Relaxed crystal structures

Fe3Co3Si2 (Pn-3m), relaxed in r2SCAN:
{"group": "Pn-3m", "origin": 2, "cell": {"a": 5.578}, "sites": [["Fe", "2a", 0.25, 0.25, 0.25], ["Co", "6d", 0.25, 0.75, 0.75], ["Fe", "4b", 0, 0, 0], ["Si", "4c", 0.5, 0.5, 0.5]]}
